Relaxed structures from a DFT study of interstitial H at the C core of the basal 90° Shockley partial in SiC (P63mc)

They can include metastable forms and reference structures, such as a clean host or a free molecule. Learned potentials proposed many of the starting structures, and made any amorphous part.

The defect in the dipole's cell (C448HSi448, net moment 1 μB), relaxed in r2SCAN:
897
Lattice="19.5304 -20.1947 -1.4829 17.7455 20.1947 1.5496 0 0 12.3107" pbc="T T T"
C 7.001 -2.975 -0.079
Si 5.318 -2.254 -0.094
C 19.097 -17.971 -0.028
Si 20.895 -17.347 -0.025
C 20.981 -15.453 -0.004
C 15.687 -15.424 -0.012
Si 17.461 -14.802 -0.005
Si 22.774 -14.829 0.004
C 17.498 -12.908 0.015
C 22.814 -12.923 0.027
Si 15.736 -12.276 0.015
Si 21.041 -12.288 0.024
Si 26.389 -12.318 0.047
C 10.429 -10.412 0.023
C 15.736 -10.396 0.032
C 21.052 -10.392 0.041
Si 13.964 -9.778 0.031
Si 19.273 -9.761 0.04
C 8.648 -7.945 0.007
C 13.943 -7.9 0.047
Si 10.42 -7.348 0.037
C 31.809 -5.319 0.029
Si 6.931 -4.846 -0.031
Si 28.178 -4.577 0.036
C 33.73 -2.813 -0.004
C 28.168 -2.603 0.002
Si 31.962 -2.15 -0.021
C 26.399 -10.4 0.053
Si 24.619 -9.75 0.05
C 19.252 -7.865 0.057
C 24.616 -7.833 0.064
C 29.971 -7.827 0.052
Si 15.699 -7.26 0.056
Si 21.024 -7.232 0.064
Si 26.399 -7.179 0.066
C 10.416 -5.495 0.058
C 15.651 -5.377 0.077
C 20.972 -5.34 0.084
C 26.384 -5.258 0.08
Si 12.156 -4.828 0.072
Si 17.399 -4.729 0.084
Si 22.741 -4.694 0.092
C 12.122 -2.957 0.107
C 17.29 -2.837 0.105
C 22.626 -2.8 0.122
Si 10.366 -2.413 0.108
Si 15.498 -2.222 0.11
Si 20.8 -2.188 0.114
Si 26.227 -2.076 0.131
C 15.287 -0.336 0.134
C 20.585 -0.304 0.133
Si 18.781 0.322 0.12
C 10.377 -0.577 0.235
Si 13.471 0.277 0.16
Si 24.05 0.37 0.192
C 25.843 -0.22 0.299
C 7.88 -0.546 1.342
C 29.618 -0.195 1.303
C 2.899 -0.321 1.425
Si 4.717 0.286 1.393
Si 31.407 0.386 1.427
C 4.927 2.177 1.446
Si 18.24 -17.334 1.513
C 23.653 -15.473 1.54
C 18.326 -15.442 1.532
Si 14.832 -14.776 1.53
Si 20.108 -14.813 1.538
Si 7.767 -7.34 1.54
C 7.776 -5.48 1.526
C 4.423 -2.876 1.462
C 30.995 -2.76 1.531
Si 7.819 -2.395 1.482
Si 2.697 -2.216 1.462
Si 34.662 -2.186 1.529
Si 29.207 -2.051 1.501
H 8.93 -0.36 1.475
C 34.87 -0.292 1.493
Si 36.672 0.332 1.507
C 31.583 2.275 1.5
Si 6.769 2.764 1.456
Si 33.357 2.882 1.515
Si 28.166 3.022 1.525
C 6.816 4.673 1.5
C 28.179 4.871 1.541
Si 29.948 5.453 1.539
C 12.206 9.775 1.55
Si 10.429 10.436 1.543
C 15.797 12.309 1.531
C 21.098 12.285 1.537
Si 17.581 12.931 1.53
Si 22.87 12.89 1.539
Si 12.24 12.973 1.529
C 17.639 14.823 1.51
C 22.905 14.767 1.517
Si 14.095 15.484 1.506
Si 19.429 15.451 1.506
C 19.544 17.347 1.478
Si 17.801 17.994 1.476
C 14.856 -12.893 1.55
C 20.15 -12.914 1.559
C 25.487 -12.947 1.579
Si 13.091 -12.27 1.551
Si 18.382 -12.283 1.558
Si 23.711 -12.296 1.571
C 13.087 -10.403 1.566
C 18.389 -10.395 1.575
C 23.725 -10.391 1.585
Si 11.313 -9.802 1.564
Si 16.614 -9.765 1.575
Si 21.942 -9.756 1.584
Si 27.291 -9.75 1.595
C 11.302 -7.939 1.574
C 16.59 -7.876 1.592
C 21.929 -7.852 1.6
C 27.295 -7.821 1.601
Si 13.057 -7.298 1.589
Si 18.354 -7.244 1.599
Si 23.708 -7.211 1.606
Si 29.078 -7.173 1.589
C 13.025 -5.426 1.614
C 18.3 -5.356 1.62
C 23.667 -5.312 1.625
C 29.091 -5.238 1.577
Si 9.535 -4.882 1.588
Si 14.759 -4.755 1.62
Si 20.058 -4.715 1.627
Si 30.922 -4.661 1.564
Si 25.447 -4.647 1.63
C 9.537 -3.025 1.63
C 14.666 -2.862 1.649
C 19.942 -2.822 1.65
Si 18.135 -2.202 1.647
C 10.511 2.086 1.635
C 15.945 2.201 1.639
C 21.253 2.23 1.641
C 26.431 2.391 1.637
Si 12.312 2.77 1.633
Si 17.708 2.838 1.632
Si 22.99 2.878 1.642
C 12.24 4.67 1.596
C 17.619 4.726 1.606
C 22.924 4.762 1.609
Si 8.626 5.277 1.556
Si 14.024 5.331 1.597
Si 19.383 5.366 1.604
Si 24.665 5.434 1.595
C 8.636 7.212 1.552
C 13.993 7.238 1.575
C 19.341 7.258 1.582
C 24.644 7.304 1.577
C 29.954 7.322 1.559
Si 12.204 7.861 1.567
Si 17.56 7.88 1.577
Si 22.87 7.897 1.579
Si 28.18 7.925 1.562
C 17.55 9.771 1.557
C 22.857 9.769 1.564
Si 15.776 10.407 1.551
Si 21.089 10.398 1.557
Si 26.398 10.386 1.566
C 25.354 -2.747 1.667
Si 12.885 -2.268 1.66
Si 23.491 -2.157 1.666
C 12.634 -0.38 1.738
C 17.934 -0.317 1.661
C 23.224 -0.279 1.717
Si 16.124 0.308 1.669
Si 21.425 0.338 1.676
Si 10.776 0.206 1.834
Si 26.625 0.546 1.881
Si 28.831 0.55 2.807
Si 7.267 0.223 2.884
C 6.975 -2.997 3.026
Si 5.293 -2.262 3.01
C 5.476 -0.361 2.967
C 32.231 -0.263 2.979
Si 2.05 0.318 2.977
Si 34.029 0.349 3.026
C 7.639 2.106 3.002
C 2.231 2.21 2.994
C 29.007 2.396 3.043
Si 4.045 2.824 2.994
Si 30.766 2.945 3.046
Si 5.926 5.332 3.041
C 14.971 14.839 3.048
Si 22.063 15.422 3.049
Si 16.773 15.464 3.045
C 16.887 17.362 3.021
C 19.096 -17.971 3.051
Si 20.894 -17.346 3.055
C 20.98 -15.452 3.075
C 15.687 -15.424 3.066
Si 17.461 -14.801 3.073
Si 22.773 -14.827 3.083
C 17.498 -12.908 3.093
C 22.814 -12.922 3.105
Si 15.736 -12.276 3.092
Si 21.041 -12.287 3.102
Si 26.387 -12.317 3.126
C 10.428 -10.411 3.1
C 15.736 -10.396 3.109
C 21.052 -10.392 3.118
C 26.399 -10.399 3.131
Si 13.963 -9.778 3.109
Si 19.273 -9.761 3.118
Si 24.619 -9.749 3.128
C 8.647 -7.945 3.084
C 13.943 -7.9 3.125
C 19.252 -7.864 3.135
C 24.616 -7.832 3.142
C 29.971 -7.827 3.129
Si 10.417 -7.343 3.108
Si 15.699 -7.259 3.134
Si 21.024 -7.232 3.142
Si 26.399 -7.179 3.144
C 10.406 -5.488 3.125
C 31.809 -5.318 3.106
Si 6.92 -4.858 3.059
Si 28.179 -4.577 3.114
C 33.73 -2.813 3.074
C 28.169 -2.603 3.079
Si 31.963 -2.15 3.057
C 34.201 2.239 3.052
Si 9.526 2.672 3.137
C 9.521 4.613 3.114
C 14.939 4.709 3.142
C 20.279 4.738 3.148
C 25.547 4.834 3.135
C 30.811 4.818 3.073
Si 11.317 5.289 3.127
Si 16.713 5.353 3.14
Si 22.033 5.383 3.143
Si 27.301 5.469 3.091
C 11.309 7.214 3.107
C 16.672 7.252 3.118
C 21.997 7.269 3.121
C 27.295 7.33 3.099
Si 9.529 7.861 3.092
Si 14.885 7.871 3.112
Si 20.221 7.884 3.118
Si 25.521 7.916 3.112
C 9.536 9.785 3.082
C 14.881 9.771 3.092
C 20.207 9.768 3.099
C 25.511 9.777 3.106
Si 13.104 10.414 3.086
Si 18.437 10.403 3.093
Si 23.738 10.39 3.1
C 13.124 12.327 3.07
C 18.455 12.299 3.072
C 23.739 12.265 3.083
Si 14.917 12.943 3.067
Si 20.231 12.918 3.072
C 20.283 14.807 3.051
C 15.649 -5.376 3.156
C 20.972 -5.34 3.162
C 26.384 -5.258 3.157
Si 12.138 -4.812 3.15
Si 17.397 -4.728 3.162
Si 22.741 -4.694 3.17
C 12.077 -2.925 3.187
C 17.286 -2.836 3.184
C 22.626 -2.8 3.2
Si 10.308 -2.391 3.214
Si 15.492 -2.22 3.191
Si 20.8 -2.187 3.192
Si 26.227 -2.076 3.208
C 15.274 -0.334 3.217
C 20.585 -0.304 3.211
Si 18.781 0.323 3.198
C 13.25 2.17 3.185
C 18.612 2.215 3.175
C 23.87 2.261 3.187
Si 15.026 2.818 3.172
Si 20.362 2.852 3.174
Si 25.571 2.972 3.174
Si 13.45 0.279 3.262
Si 24.052 0.37 3.27
C 25.845 -0.22 3.377
C 9.885 -0.561 3.489
C 8.267 -0.55 4.2
C 29.618 -0.195 4.381
Si 7.874 -2.389 4.53
Si 2.689 -2.216 4.55
C 2.876 -0.319 4.527
Si 4.679 0.297 4.505
Si 31.407 0.386 4.504
C 4.913 2.188 4.536
Si 6.756 2.78 4.542
C 17.988 19.89 4.531
Si 18.239 -17.333 4.591
C 23.651 -15.468 4.622
C 18.325 -15.441 4.609
Si 14.831 -14.776 4.607
Si 20.107 -14.812 4.616
C 14.856 -12.893 4.628
C 20.15 -12.913 4.636
Si 13.091 -12.269 4.628
Si 18.382 -12.283 4.635
Si 23.711 -12.295 4.649
C 13.087 -10.403 4.643
Si 11.312 -9.8 4.64
C 11.3 -7.936 4.647
Si 7.766 -7.349 4.619
C 7.776 -5.495 4.605
Si 30.922 -4.661 4.642
C 4.411 -2.883 4.553
C 30.995 -2.76 4.609
Si 34.661 -2.186 4.608
Si 29.207 -2.051 4.578
C 34.869 -0.292 4.572
Si 36.67 0.332 4.588
C 31.583 2.275 4.577
Si 33.357 2.882 4.592
Si 28.166 3.022 4.603
C 6.811 4.682 4.584
C 28.179 4.871 4.618
Si 8.623 5.283 4.637
Si 29.948 5.453 4.617
C 8.635 7.216 4.631
C 29.954 7.322 4.636
Si 12.203 7.861 4.644
Si 28.18 7.925 4.639
C 12.205 9.775 4.627
C 17.55 9.77 4.634
C 22.856 9.769 4.641
Si 10.428 10.436 4.62
Si 15.775 10.406 4.628
Si 21.087 10.397 4.635
Si 26.397 10.386 4.643
C 15.797 12.308 4.609
C 21.095 12.282 4.615
Si 17.581 12.93 4.608
Si 22.866 12.886 4.617
Si 12.24 12.973 4.606
C 17.638 14.823 4.588
C 22.896 14.759 4.598
Si 14.095 15.484 4.583
Si 19.427 15.45 4.586
C 19.542 17.348 4.559
Si 17.799 17.994 4.556
C 25.486 -12.944 4.659
C 18.389 -10.394 4.652
C 23.725 -10.39 4.663
Si 16.614 -9.765 4.652
Si 21.942 -9.755 4.661
Si 27.291 -9.749 4.673
C 16.59 -7.875 4.669
C 21.929 -7.852 4.678
C 27.295 -7.82 4.679
Si 13.054 -7.294 4.663
Si 18.354 -7.244 4.676
Si 23.708 -7.211 4.684
Si 29.078 -7.172 4.667
C 13.019 -5.42 4.686
C 18.299 -5.356 4.697
C 23.668 -5.312 4.703
C 29.091 -5.238 4.655
Si 9.538 -4.909 4.672
Si 14.754 -4.751 4.696
Si 20.058 -4.715 4.704
Si 25.447 -4.647 4.707
C 9.55 -3.078 4.728
C 14.653 -2.858 4.724
C 19.941 -2.822 4.727
C 25.354 -2.747 4.744
Si 12.867 -2.259 4.739
Si 18.134 -2.202 4.724
Si 23.492 -2.157 4.743
C 17.933 -0.316 4.737
Si 16.121 0.309 4.746
C 10.505 2.084 4.716
C 15.946 2.202 4.715
C 21.254 2.23 4.718
C 26.431 2.391 4.715
Si 12.304 2.767 4.711
Si 17.708 2.838 4.709
Si 22.991 2.878 4.72
C 12.237 4.669 4.674
C 17.619 4.727 4.683
C 22.924 4.762 4.686
Si 14.022 5.33 4.674
Si 19.383 5.366 4.681
Si 24.666 5.434 4.673
C 13.992 7.238 4.653
C 19.341 7.258 4.659
C 24.644 7.304 4.655
Si 17.56 7.879 4.654
Si 22.87 7.897 4.656
C 12.576 -0.377 4.814
C 23.226 -0.279 4.794
Si 21.428 0.339 4.753
Si 10.692 0.187 4.94
Si 26.625 0.546 4.959
Si 7.477 0.21 5.853
Si 28.831 0.55 5.884
C 5.598 -0.359 5.982
C 19.094 -17.969 6.13
Si 20.892 -17.343 6.134
C 15.687 -15.424 6.143
Si 6.93 -4.851 6.129
C 7.003 -2.977 6.084
Si 5.321 -2.255 6.071
Si 31.962 -2.15 6.135
C 32.23 -0.263 6.057
Si 2.041 0.322 6.066
Si 34.027 0.349 6.105
C 7.677 2.108 6.061
C 2.227 2.214 6.077
C 34.2 2.239 6.13
C 29.007 2.396 6.12
Si 4.042 2.831 6.077
Si 30.765 2.945 6.124
Si 5.925 5.336 6.123
C 13.124 12.327 6.148
Si 14.917 12.943 6.145
C 14.971 14.839 6.126
C 20.279 14.804 6.131
Si 22.058 15.417 6.131
Si 16.772 15.464 6.124
C 16.886 17.362 6.101
C 20.979 -15.449 6.154
Si 17.46 -14.801 6.151
Si 22.772 -14.825 6.162
C 17.498 -12.907 6.17
C 22.813 -12.92 6.183
Si 15.735 -12.275 6.17
Si 21.04 -12.286 6.18
Si 26.388 -12.315 6.204
C 10.429 -10.412 6.177
C 15.736 -10.396 6.186
C 21.052 -10.391 6.196
C 26.399 -10.398 6.209
Si 13.963 -9.777 6.185
Si 19.273 -9.761 6.195
Si 24.619 -9.749 6.206
C 8.648 -7.949 6.163
C 13.942 -7.898 6.2
C 19.252 -7.864 6.212
C 24.616 -7.832 6.22
C 29.971 -7.827 6.207
Si 10.42 -7.352 6.189
Si 15.698 -7.259 6.21
Si 21.024 -7.232 6.219
Si 26.399 -7.179 6.221
C 10.411 -5.503 6.209
C 15.648 -5.375 6.231
C 20.972 -5.34 6.239
C 26.384 -5.258 6.235
C 31.809 -5.319 6.184
Si 12.139 -4.816 6.229
Si 17.396 -4.728 6.238
Si 22.741 -4.694 6.247
Si 28.179 -4.577 6.191
C 33.729 -2.813 6.152
C 28.169 -2.603 6.157
Si 9.542 2.692 6.211
Si 15.026 2.818 6.247
C 9.527 4.625 6.192
C 14.939 4.71 6.218
C 20.28 4.739 6.225
C 25.547 4.834 6.213
C 30.811 4.818 6.151
Si 11.32 5.295 6.204
Si 16.713 5.354 6.217
Si 22.034 5.384 6.221
Si 27.301 5.469 6.168
C 11.31 7.218 6.185
C 16.673 7.252 6.196
C 21.998 7.269 6.199
C 27.295 7.33 6.177
Si 9.53 7.863 6.17
Si 14.885 7.872 6.189
Si 20.221 7.884 6.195
Si 25.521 7.916 6.189
C 9.536 9.786 6.16
C 14.881 9.771 6.17
C 20.207 9.768 6.177
C 25.511 9.777 6.183
Si 13.104 10.415 6.163
Si 18.437 10.403 6.17
Si 23.737 10.388 6.178
C 18.454 12.298 6.15
C 23.738 12.26 6.16
Si 20.229 12.916 6.15
C 12.084 -2.931 6.27
C 17.284 -2.835 6.259
C 22.627 -2.8 6.276
Si 10.318 -2.406 6.298
Si 15.488 -2.219 6.264
Si 20.802 -2.187 6.268
Si 26.227 -2.076 6.286
C 15.266 -0.333 6.288
C 20.588 -0.304 6.286
Si 13.434 0.278 6.325
Si 18.786 0.323 6.272
Si 24.052 0.37 6.348
C 13.251 2.17 6.258
C 18.614 2.216 6.251
C 23.869 2.261 6.265
Si 20.363 2.853 6.251
Si 25.571 2.972 6.251
C 25.845 -0.22 6.455
C 9.896 -0.574 6.59
C 8.307 -0.557 7.275
C 29.617 -0.195 7.459
Si 4.752 0.292 7.549
C 4.43 -2.875 7.62
Si 7.89 -2.389 7.605
Si 2.704 -2.215 7.621
C 2.92 -0.318 7.586
Si 31.406 0.386 7.582
C 4.932 2.184 7.604
Si 6.775 2.766 7.611
C 19.539 17.346 7.642
Si 17.797 17.994 7.638
C 17.983 19.891 7.616
Si 18.238 -17.332 7.669
C 23.654 -15.471 7.696
C 18.325 -15.44 7.688
Si 14.832 -14.776 7.685
Si 20.106 -14.811 7.694
C 14.856 -12.893 7.705
C 20.149 -12.913 7.715
C 25.488 -12.947 7.736
Si 13.091 -12.27 7.706
Si 18.382 -12.283 7.713
Si 23.712 -12.296 7.727
C 13.088 -10.404 7.72
C 18.388 -10.394 7.73
C 23.725 -10.391 7.741
Si 11.313 -9.804 7.719
Si 16.614 -9.765 7.729
Si 21.943 -9.756 7.739
C 11.303 -7.942 7.728
C 16.59 -7.876 7.746
Si 7.766 -7.347 7.696
Si 13.056 -7.297 7.741
Si 29.078 -7.172 7.745
C 7.778 -5.491 7.68
C 29.091 -5.237 7.732
Si 30.921 -4.661 7.72
C 30.995 -2.76 7.687
Si 34.66 -2.186 7.686
Si 29.206 -2.051 7.656
C 34.866 -0.292 7.651
Si 36.666 0.334 7.668
C 31.583 2.275 7.655
Si 33.356 2.882 7.67
Si 28.166 3.022 7.681
C 6.819 4.675 7.658
C 28.179 4.871 7.696
Si 8.626 5.287 7.715
Si 29.948 5.453 7.695
C 8.636 7.218 7.709
C 13.993 7.24 7.73
C 19.342 7.259 7.737
C 24.644 7.303 7.732
C 29.954 7.322 7.714
Si 12.205 7.864 7.721
Si 17.56 7.88 7.732
Si 22.87 7.896 7.734
Si 28.18 7.925 7.717
C 12.206 9.777 7.704
C 17.55 9.771 7.712
C 22.856 9.768 7.719
Si 10.429 10.436 7.698
Si 15.775 10.407 7.706
Si 21.088 10.397 7.713
Si 26.397 10.383 7.721
C 15.797 12.308 7.687
C 21.097 12.283 7.693
Si 17.581 12.93 7.686
Si 22.869 12.887 7.695
Si 12.24 12.973 7.684
C 17.637 14.822 7.667
C 22.904 14.763 7.675
Si 19.426 15.45 7.665
Si 14.094 15.484 7.661
Si 27.291 -9.749 7.751
C 21.929 -7.852 7.755
C 27.295 -7.82 7.757
Si 18.354 -7.244 7.753
Si 23.708 -7.211 7.761
C 13.023 -5.424 7.763
C 18.3 -5.356 7.772
C 23.667 -5.312 7.781
Si 9.543 -4.916 7.751
Si 14.757 -4.753 7.773
Si 20.059 -4.715 7.781
Si 25.447 -4.647 7.785
C 9.559 -3.086 7.81
C 14.661 -2.86 7.801
C 19.943 -2.822 7.803
C 25.354 -2.747 7.822
Si 12.877 -2.26 7.816
Si 18.138 -2.202 7.798
Si 23.492 -2.157 7.821
C 17.941 -0.316 7.807
Si 16.135 0.31 7.81
Si 21.427 0.339 7.831
C 10.517 2.087 7.789
C 15.95 2.203 7.788
C 21.254 2.23 7.796
C 26.431 2.391 7.792
Si 12.313 2.77 7.786
Si 17.71 2.839 7.785
Si 22.991 2.878 7.798
C 12.241 4.673 7.751
C 17.62 4.728 7.76
C 22.924 4.762 7.764
Si 14.025 5.332 7.751
Si 19.384 5.367 7.759
Si 24.666 5.433 7.75
C 12.595 -0.376 7.89
C 23.225 -0.279 7.872
Si 10.715 0.188 8.018
Si 26.624 0.546 8.037
Si 7.506 0.206 8.943
Si 28.83 0.549 8.962
Si 5.331 -2.252 9.146
C 5.622 -0.359 9.058
C 32.229 -0.263 9.135
Si 2.058 0.321 9.128
C 7.692 2.104 9.138
C 2.234 2.214 9.149
Si 4.051 2.827 9.148
C 19.097 -17.97 9.205
Si 20.895 -17.345 9.208
C 20.98 -15.451 9.23
C 15.687 -15.424 9.221
Si 17.46 -14.801 9.229
Si 22.773 -14.828 9.238
C 17.498 -12.908 9.248
Si 15.736 -12.276 9.248
C 8.648 -7.949 9.24
Si 6.935 -4.847 9.206
C 7.015 -2.971 9.162
C 33.728 -2.813 9.23
C 28.168 -2.603 9.235
Si 31.962 -2.15 9.213
Si 34.026 0.349 9.183
C 34.199 2.24 9.208
C 29.007 2.396 9.198
Si 30.765 2.945 9.201
C 30.811 4.818 9.228
Si 5.929 5.33 9.198
Si 27.301 5.469 9.246
Si 9.531 7.864 9.248
C 9.536 9.787 9.238
C 14.882 9.772 9.247
Si 13.104 10.415 9.241
Si 18.438 10.404 9.248
C 13.124 12.327 9.226
C 18.455 12.299 9.228
C 23.739 12.261 9.238
Si 14.917 12.943 9.222
Si 20.232 12.918 9.228
C 14.97 14.839 9.204
C 20.285 14.807 9.207
Si 22.066 15.422 9.206
Si 16.771 15.464 9.202
C 16.884 17.361 9.179
C 22.813 -12.923 9.26
Si 21.041 -12.287 9.257
Si 26.389 -12.317 9.281
C 10.429 -10.412 9.255
C 15.736 -10.396 9.264
C 21.052 -10.392 9.274
C 26.399 -10.399 9.286
Si 13.964 -9.779 9.263
Si 19.273 -9.761 9.273
Si 24.619 -9.75 9.284
C 13.944 -7.901 9.277
C 19.252 -7.864 9.29
C 24.616 -7.832 9.297
C 29.971 -7.827 9.285
Si 10.422 -7.355 9.267
Si 15.699 -7.26 9.287
Si 21.024 -7.232 9.297
Si 26.399 -7.179 9.299
C 10.416 -5.507 9.287
C 15.652 -5.377 9.307
C 20.972 -5.34 9.316
C 26.384 -5.258 9.313
C 31.809 -5.319 9.262
Si 12.145 -4.821 9.306
Si 17.4 -4.73 9.315
Si 22.741 -4.694 9.325
Si 28.178 -4.577 9.269
C 12.095 -2.936 9.346
C 17.293 -2.837 9.335
Si 15.503 -2.22 9.337
Si 20.8 -2.188 9.346
C 15.303 -0.334 9.35
Si 18.783 0.323 9.35
C 13.266 2.174 9.33
C 18.612 2.215 9.329
C 23.869 2.261 9.343
Si 9.558 2.695 9.284
Si 15.035 2.823 9.322
Si 20.362 2.852 9.329
Si 25.571 2.972 9.329
C 9.532 4.627 9.268
C 14.944 4.714 9.296
C 20.279 4.738 9.303
C 25.547 4.834 9.29
Si 11.325 5.298 9.28
Si 16.716 5.356 9.294
Si 22.034 5.383 9.299
C 11.312 7.22 9.262
C 16.674 7.253 9.273
C 21.998 7.269 9.277
C 27.296 7.33 9.254
Si 14.887 7.874 9.266
Si 20.221 7.885 9.273
Si 25.521 7.915 9.268
C 20.207 9.768 9.255
C 25.511 9.775 9.261
Si 23.738 10.388 9.255
C 22.626 -2.8 9.354
Si 10.332 -2.406 9.371
Si 26.227 -2.076 9.364
C 20.586 -0.304 9.364
Si 13.497 0.282 9.373
Si 24.051 0.37 9.426
C 25.844 -0.22 9.533
C 9.931 -0.57 9.656
C 8.336 -0.552 10.386
C 29.617 -0.195 10.537
Si 4.741 0.292 10.614
Si 18.24 -17.333 10.745
C 4.426 -2.877 10.69
Si 7.901 -2.385 10.69
Si 2.703 -2.214 10.692
Si 29.206 -2.051 10.734
C 2.913 -0.319 10.655
C 34.87 -0.292 10.726
Si 36.672 0.333 10.74
Si 31.406 0.386 10.66
C 4.935 2.182 10.677
C 31.583 2.275 10.733
Si 6.781 2.76 10.686
Si 33.356 2.882 10.748
C 6.821 4.671 10.734
C 17.639 14.823 10.743
Si 14.094 15.484 10.739
Si 19.429 15.451 10.74
C 19.544 17.348 10.713
Si 17.801 17.995 10.711
C 17.993 19.891 10.685
C 23.654 -15.474 10.773
C 18.325 -15.441 10.765
Si 14.831 -14.776 10.763
Si 20.108 -14.813 10.771
C 14.856 -12.893 10.783
C 20.15 -12.914 10.792
C 25.487 -12.948 10.812
Si 13.091 -12.27 10.784
Si 18.382 -12.283 10.791
Si 23.712 -12.297 10.804
C 13.088 -10.403 10.799
C 18.389 -10.394 10.808
C 23.725 -10.391 10.818
Si 11.313 -9.803 10.798
Si 16.614 -9.765 10.807
Si 21.943 -9.756 10.817
Si 27.291 -9.75 10.828
C 11.303 -7.94 10.808
C 16.59 -7.876 10.824
C 21.929 -7.852 10.833
C 27.295 -7.821 10.834
Si 7.767 -7.346 10.773
Si 13.058 -7.3 10.818
Si 18.354 -7.244 10.831
Si 23.708 -7.211 10.839
Si 29.078 -7.173 10.823
C 7.781 -5.491 10.757
C 13.029 -5.43 10.838
C 29.091 -5.238 10.81
Si 9.546 -4.916 10.827
Si 14.763 -4.757 10.85
Si 30.921 -4.661 10.798
C 30.995 -2.76 10.765
Si 34.662 -2.186 10.762
Si 28.166 3.022 10.758
C 12.248 4.679 10.827
C 17.62 4.727 10.839
C 22.924 4.762 10.842
C 28.179 4.871 10.774
Si 8.629 5.283 10.791
Si 14.029 5.336 10.829
Si 19.384 5.366 10.837
Si 24.665 5.433 10.828
Si 29.948 5.453 10.772
C 8.636 7.216 10.787
C 13.995 7.242 10.808
C 19.342 7.259 10.815
C 24.644 7.303 10.81
C 29.954 7.322 10.792
Si 12.206 7.863 10.799
Si 17.561 7.88 10.81
Si 22.87 7.896 10.812
Si 28.18 7.924 10.795
C 12.206 9.776 10.783
C 17.55 9.771 10.79
C 22.857 9.768 10.797
Si 10.429 10.436 10.776
Si 15.776 10.407 10.784
Si 21.089 10.398 10.79
Si 26.398 10.383 10.799
C 15.797 12.309 10.765
C 21.099 12.285 10.77
Si 17.582 12.931 10.763
Si 22.871 12.889 10.772
Si 12.24 12.973 10.762
C 22.908 14.766 10.751
C 18.3 -5.357 10.851
C 23.667 -5.312 10.858
Si 20.059 -4.715 10.859
Si 25.447 -4.647 10.863
C 9.568 -3.089 10.879
C 14.678 -2.865 10.874
C 19.943 -2.822 10.882
C 25.354 -2.747 10.9
Si 12.903 -2.267 10.884
Si 18.137 -2.203 10.878
Si 23.491 -2.157 10.899
C 12.7 -0.376 10.915
C 17.938 -0.317 10.89
Si 16.13 0.308 10.894
Si 21.425 0.338 10.909
C 10.544 2.092 10.852
C 15.947 2.202 10.869
C 21.253 2.23 10.874
C 26.431 2.391 10.87
Si 12.328 2.782 10.858
Si 17.709 2.838 10.864
Si 22.99 2.878 10.875
C 23.224 -0.279 10.95
Si 10.883 0.207 10.992
Si 26.624 0.546 11.114
Si 7.459 0.206 12.048
Si 28.83 0.55 12.04
C 5.579 -0.361 12.124
C 32.231 -0.263 12.212
Si 2.055 0.32 12.201
C 7.691 2.099 12.221
C 2.233 2.211 12.225
Si 4.05 2.822 12.222
Si 34.028 0.349 12.259
C 34.201 2.239 12.285
C 29.007 2.396 12.276
Si 30.765 2.945 12.279
C 9.533 4.616 12.343
C 30.811 4.818 12.306
Si 5.929 5.329 12.273
Si 27.301 5.469 12.324
C 11.311 7.217 12.339
C 27.296 7.33 12.332
Si 9.531 7.862 12.326
Si 14.887 7.873 12.345
Si 25.521 7.916 12.345
C 9.537 9.785 12.316
C 14.882 9.772 12.326
C 20.207 9.768 12.332
C 25.512 9.777 12.34
Si 13.104 10.415 12.319
Si 18.438 10.404 12.326
Si 23.738 10.389 12.333
C 13.124 12.327 12.303
C 18.455 12.299 12.305
C 23.739 12.262 12.316
Si 14.917 12.943 12.3
Si 20.232 12.919 12.305
C 14.971 14.839 12.281
C 20.284 14.807 12.284
Si 22.065 15.423 12.28
Si 16.773 15.464 12.278
C 16.886 17.362 12.254
C 13.255 2.17 12.415
C 18.611 2.215 12.408
C 23.869 2.261 12.421
Si 9.559 2.676 12.354
Si 15.03 2.818 12.404
Si 20.362 2.852 12.408
Si 25.571 2.972 12.407
C 14.941 4.71 12.375
C 20.279 4.738 12.381
C 25.547 4.834 12.368
Si 11.324 5.294 12.358
Si 16.715 5.354 12.373
Si 22.033 5.383 12.377
C 16.673 7.252 12.351
C 21.997 7.269 12.354
Si 20.221 7.885 12.351
C 17.992 19.89 13.761
